Relaxed point defects in Co2AlSi2 (P-3m1)

Each is one defect in a periodic cell, named by the atoms that it adds and removes. Nearby atoms may have rearranged, and its site needn't be the most stable one. Unless it was free, the lattice is the bulk crystal's, which may come from another functional.

One interstitial B atom (Al14BCo28Si28), relaxed in r2SCAN with the lattice free:
71
Lattice="0 0 -9.1878 -7.7768 -6.7349 0 -1.9442 10.1023 0" pbc="T T T"
Al -5.859 -3.412 -9.142
Al -7.794 0.043 -9.142
Al -3.834 -0.009 -9.142
Al -1.931 3.324 -9.148
Al -5.868 3.375 -9.148
Al -3.855 6.759 -9.148
B -9.717 3.364 -8.838
Co -7.778 -4.657 -8.431
Co -5.829 -1.126 -8.42
Co -1.796 -1.048 -8.431
Co -3.881 2.234 -8.435
Co -7.913 2.327 -8.431
Co -5.837 5.609 -8.435
Co -1.936 5.615 -8.435
Si -3.903 -2.258 -7.569
Si -7.772 -2.228 -7.569
Si -5.812 1.107 -7.569
Si -1.936 1.113 -7.565
Si -7.78 4.485 -7.565
Si -3.885 4.486 -7.573
Si -1.938 7.86 -7.565
Si -7.776 -4.462 -6.176
Si -5.829 -1.126 -6.171
Si -1.967 -1.145 -6.176
Si -7.744 2.228 -6.176
Si -3.878 2.247 -6.179
Si -5.827 5.6 -6.179
Si -1.948 5.612 -6.179
Co -7.777 -2.256 -5.324
Co -3.877 -2.248 -5.324
Co -5.833 1.125 -5.324
Co -1.956 1.127 -5.327
Co -7.758 4.495 -5.327
Co -3.885 4.486 -5.319
Co -1.94 7.836 -5.327
Al -9.717 3.364 -4.817
Al -5.841 -3.372 -4.59
Al -7.767 0.007 -4.59
Al -3.878 -0.014 -4.59
Al -5.839 3.363 -4.584
Al -1.935 3.355 -4.584
Al -3.881 6.74 -4.584
Co -7.771 -4.563 -3.798
Co -5.829 -1.126 -3.822
Co -1.882 -1.09 -3.798
Co -3.908 2.242 -3.823
Co -7.834 2.274 -3.798
Co -5.816 5.628 -3.823
Co -1.93 5.588 -3.823
Si -3.91 -2.256 -2.985
Si -7.767 -2.223 -2.985
Si -5.81 1.101 -2.985
Si -2.06 1.184 -3.005
Si -3.885 4.486 -2.979
Si -7.657 4.557 -3.005
Si -1.937 7.717 -3.005
Al -9.717 3.364 -2.148
Si -7.778 -4.299 -1.565
Si -2.107 -1.227 -1.565
Si -5.829 -1.126 -1.562
Si -7.602 2.148 -1.565
Si -3.895 2.259 -1.563
Si -5.808 5.609 -1.563
Si -1.951 5.59 -1.563
Co -1.743 1.003 -0.757
Co -7.972 4.373 -0.757
Co -1.939 8.082 -0.757
Co -3.905 -2.273 -0.702
Co -7.784 -2.219 -0.702
Co -5.798 1.113 -0.702
Co -3.885 4.486 -0.724
